Relaxed point defects in KScSe2 (R-3m)

Each is one defect in a periodic cell, named by the atoms that it adds and removes. Nearby atoms may have rearranged, and its site needn't be the most stable one. Unless it was free, the lattice is the bulk crystal's, which may come from another functional.

One Sc vacancy (K16Sc15Se32, net moment 0.7 μB), relaxed in r2SCAN:
63
Lattice="7.9899 -4.613 -7.5529 0 9.2259 -7.5529 15.9798 9.2259 -7.5529" pbc="T T T"
Se 20.006 11.557 -20.368
Sc 19.928 9.254 -18.885
Se 22.023 10.381 -17.383
Se 18.133 10.475 -17.353
Se 20.009 13.849 -17.371
K 21.916 8.024 -15.151
K 13.959 8.12 -15.163
K 17.896 8.136 -15.208
K 15.941 4.715 -15.142
K 16.04 11.555 -15.138
Se 15.983 2.49 -12.857
Se 7.934 9.146 -12.862
Se 12.002 9.218 -12.869
Se 10.15 12.662 -12.908
Se 12.01 2.226 -12.78
Se 8.015 2.3 -12.801
Se 5.984 5.746 -12.804
Se 9.984 5.745 -12.807
Se 13.956 5.813 -12.827
Se 17.967 5.802 -12.839
Se 15.961 9.238 -12.828
Se 14.035 12.694 -12.795
Sc 10.017 10.426 -11.536
Sc 8.005 -0.001 -11.327
Sc 6.003 3.448 -11.316
Sc 14.028 3.434 -11.325
Sc 17.946 3.408 -11.329
Sc 10.005 3.459 -11.309
Sc 19.927 6.839 -11.329
Sc 8 6.895 -11.339
Sc 11.974 6.933 -11.33
Sc 15.962 6.924 -11.341
Sc 13.971 10.396 -11.349
Sc 17.948 10.377 -11.318
Sc 12.008 0.05 -11.122
Se 7.717 11.829 -10.406
Se 11.964 4.664 -9.863
Se 13.961 8.092 -9.857
Se 17.961 8.057 -9.853
Se 9.933 8.171 -9.892
Se 11.9 11.515 -9.877
Se 15.961 11.52 -9.851
Se 9.969 1.165 -9.789
Se 8.007 4.605 -9.829
Se 15.983 4.654 -9.842
Se 5.985 7.987 -9.793
Se 13.878 1.283 -9.749
K 9.968 -1.184 -7.552
K 12.023 2.376 -7.552
K 13.977 5.76 -7.552
K 11.96 9.223 -7.562
K 15.968 9.208 -7.552
K 4.1 2.325 -7.515
K 8.041 2.311 -7.494
K 2.005 5.745 -7.543
K 9.974 5.831 -7.52
K 3.979 9.154 -7.506
K 6.085 5.729 -7.45
Se 3.922 -0.048 -5.311
Se 2.107 3.464 -5.213
Se 6.383 3.373 -4.699
Sc 5.836 0.885 -3.776
Se 3.951 2.22 -2.243
